Relaxed point defects in Ge5As4 (C2/m)

Each is one defect in a periodic cell, named by the atoms that it adds and removes. Nearby atoms may have rearranged, and its site needn't be the most stable one. Unless it was free, the lattice is the bulk crystal's, which may come from another functional.

In in place of one Ge atom (As48Ge59In, charge +1), relaxed in r2SCAN:
108
Lattice="0 11.3843 0 19.2476 5.6922 -0.0569 8.4995 0 -20.5604" pbc="T T T"
Ge 20.03 3.792 -20.54
Ge 20.03 7.594 -20.539
Ge 20.032 11.385 -20.54
As 21.562 5.693 -20.204
As 21.567 9.488 -20.204
As 21.567 13.282 -20.203
As 25.417 7.594 -19.925
As 25.419 11.386 -19.924
As 25.418 15.178 -19.926
Ge 26.976 5.693 -19.653
Ge 26.983 9.488 -19.644
Ge 26.984 13.279 -19.646
Ge 18.492 3.794 -18.62
Ge 18.492 7.591 -18.619
Ge 18.494 11.383 -18.621
As 16.959 5.693 -18.314
As 16.955 9.49 -18.318
As 16.956 13.279 -18.319
Ge 21.332 5.691 -17.734
Ge 21.335 9.486 -17.734
Ge 21.335 13.28 -17.734
As 9.116 3.792 -17.54
As 9.119 7.592 -17.543
Ge 24.9 7.584 -17.548
As 9.115 11.385 -17.546
Ge 24.905 11.379 -17.548
Ge 24.901 15.173 -17.549
Ge 23.609 5.687 -16.839
As 20.086 7.591 -16.769
Ge 23.611 9.484 -16.844
As 20.087 11.383 -16.77
Ge 23.611 13.276 -16.844
As 20.086 15.177 -16.77
Ge 7.911 1.895 -16.525
Ge 7.918 5.693 -16.53
Ge 7.913 9.488 -16.527
Ge 23.807 5.686 -14.408
Ge 23.811 9.487 -14.418
Ge 23.813 13.268 -14.418
As 8.341 1.894 -14.114
As 8.362 5.687 -14.127
As 8.341 9.481 -14.115
Ge 6.893 3.803 -13.573
Ge 6.894 7.572 -13.572
Ge 6.886 11.38 -13.559
As 22.707 7.593 -13.31
As 22.69 11.379 -13.318
As 22.707 15.164 -13.312
Ge 5.006 1.919 -11.307
Ge 4.966 5.688 -11.298
Ge 5.003 9.455 -11.308
As 6.562 3.811 -11.15
As 6.56 7.564 -11.15
As 6.542 11.378 -11.134
As 21.254 5.692 -9.841
As 21.186 9.495 -9.493
As 21.181 13.27 -9.496
Ge 22.75 15.175 -9.45
Ge 22.756 7.586 -9.448
Ge 22.775 11.383 -9.371
As 4.938 1.899 -7.331
As 5.037 5.693 -7.323
In 20.633 5.702 -7.32
As 4.935 9.488 -7.335
Ge 20.85 9.519 -7.065
Ge 20.85 13.253 -7.068
As 19.42 11.386 -6.477
As 19.361 7.743 -6.416
As 19.375 15.035 -6.414
Ge 3.926 3.816 -6.193
Ge 3.926 7.573 -6.197
Ge 3.984 11.386 -6.178
Ge 19.828 11.386 -4.055
Ge 19.812 7.616 -4.039
Ge 19.819 15.159 -4.038
As 7.64 1.904 -3.864
As 7.651 5.697 -3.859
As 7.641 9.488 -3.866
Ge 4.133 3.798 -3.768
Ge 4.133 7.591 -3.77
Ge 4.101 11.387 -3.761
Ge 2.839 1.915 -3.042
Ge 2.846 5.697 -3.049
As 18.626 5.693 -3.047
Ge 2.844 9.478 -3.041
As 18.629 9.504 -3
As 18.63 13.268 -3.005
Ge 6.411 3.805 -2.884
Ge 6.411 7.59 -2.884
Ge 6.42 11.389 -2.886
As 10.772 3.795 -2.31
As 10.772 7.594 -2.309
As 10.771 11.387 -2.311
Ge 9.243 5.695 -2.002
Ge 9.237 9.492 -2.003
Ge 9.237 13.282 -2.003
Ge 0.786 3.807 -0.912
Ge 0.787 7.581 -0.916
Ge 0.768 11.385 -0.936
As 2.342 1.893 -0.669
As 2.366 5.692 -0.665
As 2.342 9.49 -0.667
As 6.168 3.802 -0.421
As 6.166 7.589 -0.421
As 6.154 11.388 -0.423
Ge 7.707 5.696 -0.08
Ge 7.695 9.49 -0.087
Ge 7.695 13.285 -0.087

In in place of one Ge atom (As48Ge59In, atomic moments summing to 0.6 μB), relaxed in r2SCAN:
108
Lattice="0 11.3843 0 19.2476 5.6922 -0.0569 8.4995 0 -20.5604" pbc="T T T"
Ge 20.039 3.793 -20.529
Ge 20.04 7.591 -20.529
Ge 20.04 11.384 -20.527
As 21.573 5.691 -20.195
As 21.575 9.487 -20.194
As 21.575 13.281 -20.194
As 25.431 7.59 -19.922
As 25.436 11.381 -19.922
As 25.43 15.172 -19.922
Ge 26.99 5.689 -19.667
Ge 27 9.484 -19.657
Ge 27 13.278 -19.656
Ge 18.504 3.792 -18.61
Ge 18.504 7.588 -18.61
Ge 18.504 11.382 -18.609
As 16.969 5.69 -18.308
As 16.968 9.485 -18.308
As 16.968 13.279 -18.308
Ge 21.351 5.689 -17.723
Ge 21.352 9.484 -17.723
Ge 21.351 13.278 -17.723
As 9.125 11.384 -17.557
As 9.13 3.791 -17.548
As 9.131 7.592 -17.548
Ge 24.913 7.583 -17.547
Ge 24.916 11.379 -17.548
Ge 24.912 15.173 -17.547
Ge 23.625 5.687 -16.834
As 20.1 7.587 -16.762
Ge 23.627 9.483 -16.839
As 20.099 11.381 -16.761
Ge 23.626 13.275 -16.839
As 20.1 15.176 -16.762
Ge 7.926 1.895 -16.531
Ge 7.931 5.692 -16.537
Ge 7.925 9.488 -16.532
Ge 23.821 5.687 -14.403
Ge 23.828 9.487 -14.412
Ge 23.828 13.272 -14.412
As 8.355 1.894 -14.121
As 8.371 5.691 -14.134
As 8.355 9.484 -14.121
Ge 6.909 3.803 -13.572
Ge 6.907 7.577 -13.569
Ge 6.899 11.382 -13.557
As 22.725 7.593 -13.303
As 22.714 11.379 -13.308
As 22.726 15.166 -13.301
Ge 5.018 1.917 -11.29
Ge 4.986 5.689 -11.279
Ge 5.017 9.458 -11.287
As 6.58 3.809 -11.151
As 6.581 7.567 -11.149
As 6.563 11.379 -11.137
As 21.302 5.693 -9.79
As 21.223 9.486 -9.488
As 21.222 13.28 -9.49
Ge 22.802 7.588 -9.404
Ge 22.799 15.178 -9.404
Ge 22.796 11.383 -9.349
As 5.017 1.903 -7.321
As 5.058 5.691 -7.31
In 20.657 5.697 -7.254
As 5.013 9.484 -7.32
Ge 20.858 9.494 -7.062
Ge 20.861 13.272 -7.063
As 19.443 11.385 -6.496
As 19.302 7.748 -6.448
As 19.312 15.022 -6.448
Ge 3.938 3.802 -6.207
Ge 3.94 7.582 -6.208
Ge 3.956 11.387 -6.213
Ge 19.799 7.607 -4.077
Ge 19.831 11.38 -4.071
Ge 19.801 15.157 -4.077
As 7.641 1.898 -3.842
Ge 4.13 3.793 -3.78
As 7.649 5.693 -3.843
Ge 4.131 7.593 -3.78
As 7.641 9.488 -3.842
Ge 4.112 11.383 -3.794
Ge 2.828 1.901 -3.084
Ge 2.847 5.693 -3.069
As 18.615 5.689 -3.064
Ge 2.829 9.483 -3.081
As 18.633 9.498 -3.016
As 18.637 13.264 -3.017
Ge 6.397 3.798 -2.879
Ge 6.398 7.588 -2.879
Ge 6.393 11.386 -2.88
As 10.77 3.79 -2.293
As 10.771 7.59 -2.293
As 10.772 11.383 -2.292
Ge 9.24 5.691 -1.992
Ge 9.236 9.488 -1.991
Ge 9.235 13.278 -1.99
Ge 0.767 11.383 -0.962
Ge 0.792 3.799 -0.934
Ge 0.793 7.58 -0.933
As 2.344 1.886 -0.703
As 2.366 5.689 -0.684
As 2.341 9.494 -0.7
As 6.168 3.793 -0.41
As 6.168 7.586 -0.41
As 6.161 11.382 -0.409
Ge 7.704 5.689 -0.073
Ge 7.699 9.485 -0.072
Ge 7.698 13.278 -0.071

In in place of one Ge atom (As48Ge59In, charge -1), relaxed in r2SCAN:
108
Lattice="0 11.3843 0 19.2476 5.6922 -0.0569 8.4995 0 -20.5604" pbc="T T T"
Ge 20.064 3.792 -20.519
Ge 20.064 7.591 -20.519
Ge 20.09 11.384 -20.502
As 21.584 5.691 -20.146
As 21.601 9.478 -20.139
As 21.601 13.289 -20.138
As 25.315 7.557 -19.903
As 25.337 11.381 -19.926
As 25.314 15.206 -19.903
Ge 26.928 5.69 -19.69
Ge 26.875 9.449 -19.692
Ge 26.875 13.316 -19.691
Ge 18.491 3.793 -18.63
Ge 18.49 7.588 -18.63
Ge 18.503 11.382 -18.622
As 16.951 5.69 -18.371
As 16.96 9.489 -18.359
As 16.96 13.276 -18.36
Ge 21.303 5.692 -17.684
Ge 21.317 9.481 -17.68
Ge 21.318 13.285 -17.679
As 9.04 3.781 -17.59
As 9.037 7.601 -17.588
As 9.065 11.383 -17.571
Ge 24.845 7.568 -17.526
Ge 24.85 11.38 -17.549
Ge 24.844 15.193 -17.525
Ge 23.558 5.689 -16.785
Ge 23.586 9.48 -16.808
Ge 23.587 13.28 -16.807
As 20.04 7.589 -16.746
As 20.058 11.383 -16.742
As 20.041 15.178 -16.746
Ge 7.866 5.689 -16.559
Ge 7.864 1.889 -16.542
Ge 7.862 9.495 -16.54
Ge 23.765 5.689 -14.372
Ge 23.78 9.483 -14.387
Ge 23.78 13.277 -14.385
As 8.304 1.89 -14.129
As 8.307 5.689 -14.142
As 8.305 9.489 -14.128
Ge 6.857 3.793 -13.556
Ge 6.858 7.588 -13.557
Ge 6.848 11.382 -13.552
As 22.665 7.593 -13.282
As 22.671 11.38 -13.288
As 22.665 15.169 -13.281
Ge 4.941 1.898 -11.262
Ge 4.946 5.69 -11.263
Ge 4.943 9.48 -11.261
As 6.518 3.792 -11.135
As 6.52 7.586 -11.136
As 6.511 11.381 -11.131
As 21.21 5.696 -9.478
As 21.216 9.495 -9.466
As 21.221 13.279 -9.465
Ge 22.777 7.593 -9.327
Ge 22.791 11.385 -9.319
Ge 22.779 15.183 -9.326
As 5.055 1.896 -7.321
As 5.064 5.698 -7.303
As 5.061 9.496 -7.324
Ge 20.872 5.696 -7.051
Ge 20.875 9.505 -7.039
Ge 20.875 13.263 -7.038
As 19.423 7.6 -6.497
As 19.392 11.384 -6.485
As 19.428 15.174 -6.498
Ge 3.959 3.792 -6.199
Ge 3.961 7.604 -6.2
Ge 3.948 11.386 -6.209
Ge 19.859 7.611 -4.083
Ge 19.872 11.384 -4.06
Ge 19.86 15.158 -4.083
As 7.796 1.86 -3.907
As 7.756 5.692 -3.923
As 7.794 9.522 -3.905
Ge 4.24 3.75 -3.797
Ge 4.24 7.636 -3.798
Ge 4.142 11.387 -3.777
Ge 2.886 1.91 -3.072
As 18.66 5.692 -3.098
Ge 2.887 9.478 -3.075
As 18.59 9.478 -3.09
As 18.592 13.289 -3.089
Ge 6.517 3.751 -3.003
Ge 6.516 7.631 -3.002
Ge 6.462 11.385 -2.967
In 2.963 5.694 -2.815
As 10.856 3.792 -2.298
As 10.859 7.593 -2.299
As 10.904 11.383 -2.279
Ge 9.313 5.694 -2.048
Ge 9.338 9.508 -2.026
Ge 9.338 13.258 -2.027
Ge 0.755 11.382 -0.967
Ge 0.681 3.789 -0.948
Ge 0.683 7.594 -0.947
As 2.294 1.917 -0.698
As 2.298 9.467 -0.7
As 6.241 3.784 -0.532
As 6.241 7.598 -0.531
As 6.226 11.384 -0.496
As 2.132 5.692 -0.376
Ge 7.749 5.691 -0.156
Ge 7.757 9.492 -0.142
Ge 7.758 13.274 -0.143
